Relaxed surfaces of La3GaTe2 (Fddd)

Miller indices refer to the conventional cell with roughly a = 9.2 Å, b = 12.9 Å, c = 27.1 Å. A slab's termination, or an adsorbate's site, needn't be the most stable one. Unless it was free, the lattice is the bulk crystal's, which may come from another functional.

A (155) slab (20 Ga, 60 La and 40 Te atoms), relaxed in r2SCAN+rVV10 with the first 46 atoms held:
120
Lattice="14.9864 0 0 -2.7575 23.5952 0 0 0 27.5194" pbc="T T F"
Ga 13.888 4.921 11.607
La 4.346 0.091 11.83
Te 10.396 12.038 11.76
La 0.899 7.27 11.875
Ga 7.033 19.17 11.973
Te 6.319 2.695 12.135
La 12.615 14.414 12.129
Te 2.902 9.821 12.323
La 8.392 5.2 12.4
La 9.082 21.47 12.392
Te -0.385 16.963 12.57
Te 13.813 0.479 12.698
Te 10.526 7.62 12.945
La 5.036 12.242 12.868
La 1.589 19.566 12.876
La 0.813 3.028 13.139
Te 7.109 14.746 13.133
Ga 3.637 21.866 13.296
La 12.529 10.171 13.393
La 9.082 17.35 13.439
Te 3.032 5.403 13.508
La 8.306 0.665 13.738
Ga -0.46 12.521 13.661
La 5.122 7.91 13.781
Ga 11.131 19.649 13.858
Te 10.396 3.172 14.011
La 1.589 14.82 14.081
La -1.858 21.999 14.126
Ga 7.033 10.304 14.224
La 12.615 5.547 14.381
Te 3.562 17.424 14.386
Te 2.902 0.955 14.574
La 9.082 12.604 14.644
La 5.635 19.928 14.652
Te -0.385 8.096 14.821
Te 11.055 15.207 14.949
La 5.036 3.375 15.119
La 1.589 10.7 15.127
Te 7.768 22.349 15.197
Te 7.109 5.88 15.384
La -1.944 17.756 15.39
Ga 3.637 13 15.547
La 12.529 1.305 15.645
La 9.082 8.483 15.69
Te 0.275 20.132 15.76
Ga 14.526 3.654 15.912
Te 5.956 4.046 7.762
La 12.043 15.75 8.076
Te -1.051 18.217 8.168
La 7.885 6.375 8.548
Te 9.942 8.917 8.564
La 0.93 20.682 8.919
Te 3.054 23.062 8.909
La 0.4 4.462 9.141
La 11.936 11.373 9.128
Ga 6.776 16.442 9.187
Ga 2.377 6.731 9.334
Ga -1.22 13.819 9.327
La 7.766 2.091 9.374
La 8.62 18.654 9.442
Te 10.545 21.112 9.38
La 4.474 8.995 9.711
Te 6.319 11.641 9.841
La 0.823 16.128 9.798
Ga 9.801 4.457 9.871
Te 2.956 18.608 9.975
La -2.319 23.273 10.136
La 11.809 6.78 10.209
Te 2.346 2.248 10.254
La 8.306 14.091 10.316
Te 13.857 9.351 10.418
La 4.426 4.847 10.511
Te 10.562 16.487 10.687
La 4.967 21.156 10.713
Te 9.842 0.04 10.827
Ga 6.381 7.216 11.041
La 0.748 11.942 11.019
Te 3.019 14.238 11.129
La 12.519 19.084 11.109
La 11.792 2.632 11.24
La 8.301 9.575 11.428
Ga -0.458 21.417 11.376
La 5.058 16.777 11.619
La 5.612 15.393 15.9
Ga 11.128 10.753 16.143
La 2.37 22.595 16.092
La 1.636 5.943 16.28
La 13.138 13.086 16.41
Te 7.651 17.932 16.39
Ga 7.047 1.359 16.478
La 9.922 20.228 16.5
Te 3.586 8.535 16.692
La 5.703 11.014 16.806
Te 0.108 15.683 16.832
La 9.002 3.728 17.009
Te 11.8 22.819 17.101
La 2.365 18.079 17.204
La 1.619 1.795 17.311
Te 11.082 6.327 17.266
La 12.99 8.897 17.383
Te 7.714 13.562 17.544
Ga 3.627 4.118 17.648
La 9.847 16.042 17.721
Te 4.351 20.529 17.679
La 6.196 23.175 17.808
La 5.662 6.484 18.146
Te 0.126 11.058 18.139
La 2.05 13.516 18.077
Ga 11.051 1.844 18.186
Ga 11.89 18.351 18.192
Ga 3.894 15.728 18.333
La 13.028 4.113 18.378
La -1.266 20.797 18.392
Te 7.617 9.108 18.61
La 9.741 11.488 18.6
La 5.543 2.2 18.971
Te 0.728 23.253 18.955
Te 11.721 13.953 19.351
La -1.372 16.42 19.444
Te 7.472 4.528 19.758

A (112) slab (16 Ga, 48 La and 32 Te atoms), relaxed in r2SCAN+rVV10:
96
Lattice="7.8895 0 0 -2.7171 30.9078 0 0 0 28.4681" pbc="T T F"
La -0.38 13.714 8.117
La 0.839 21.325 8.064
Te 3.246 26.28 8.196
Te 7.259 3.163 8.292
Ga 0.595 10.93 8.528
Ga 1.831 18.556 8.488
La 0.718 0.46 9.027
La 1.854 8.226 8.955
La 3.143 15.911 9.087
La 4.496 23.595 9.075
Te -0.625 28.471 9.137
Te 5.91 20.61 9.189
Te 3.4 5.449 9.268
Te 4.705 13.062 9.32
La 4.635 2.511 9.942
La 0.665 25.571 9.879
La 6.09 10.192 9.994
La -0.55 17.774 10.046
Te 3.195 30.427 10.294
Te 7.208 7.213 10.36
Ga 1.911 22.72 10.386
Ga 0.711 15.007 10.501
La 4.687 27.515 10.832
La 0.832 4.345 10.937
La 1.964 12.185 10.907
La 3.177 19.9 10.857
Ga 2.104 1.532 11.419
Ga -1.936 24.689 11.444
Te 3.335 9.297 11.537
Te 4.593 17.03 11.653
La -0.64 21.943 11.974
La 0.518 29.621 11.965
La 4.604 6.384 12.196
La 6.081 14.175 12.198
Te 1.999 26.735 12.531
Te 6.034 3.466 12.58
Te -0.574 11.195 12.689
Te 0.666 19.016 12.714
La 7.426 0.537 13.037
La 3.364 23.789 12.955
La 0.647 8.208 13.225
La 1.854 16.002 13.244
Ga -1.98 28.659 13.615
Ga 2.031 5.483 13.687
Te 3.339 13.149 13.739
Te 4.605 20.862 13.686
La -0.728 25.855 14.039
La 3.276 2.676 14.084
La 4.744 10.257 14.384
La 6.031 17.986 14.429
Te 1.964 30.692 14.729
Ga 5.989 7.45 14.781
Te 0.698 22.979 14.782
Ga -0.606 15.181 14.853
La 7.374 4.725 15.243
La 3.449 27.839 15.224
La 0.595 12.396 15.431
La 1.939 20.052 15.513
Te 0.705 1.738 15.779
Te 4.637 24.825 15.754
Te 1.987 9.467 15.888
Te 3.304 17.106 15.937
La 3.417 6.549 16.272
La -0.778 29.665 16.27
La 4.785 14.22 16.503
La 5.944 21.898 16.494
Te 0.71 26.811 16.815
Te 4.686 3.636 16.931
Ga 5.916 11.401 17.049
Ga -0.65 19.152 17.024
La -0.701 8.588 17.531
La 6.057 0.748 17.561
La 0.616 16.325 17.636
La 2.127 23.941 17.612
Ga 4.593 28.833 17.967
Te 0.812 5.72 18.108
Ga 3.392 21.121 18.082
Te 2.108 13.414 18.174
La -2.036 26.067 18.423
La 1.931 2.741 18.474
La 3.386 10.422 18.526
La 4.638 18.27 18.589
Te 0.598 30.779 19.148
Te 4.621 7.484 19.2
Te 5.929 15.37 19.331
Te -0.607 23.231 19.279
La -0.587 12.473 19.441
La 0.807 20.246 19.393
La 2.161 27.93 19.381
La 6.167 4.707 19.513
Ga 7.425 2.003 19.94
Ga 3.472 25.285 19.98
Te 0.762 9.77 20.176
Te 2.057 17.561 20.272
La 4.465 22.515 20.404
La -2.206 30.127 20.351
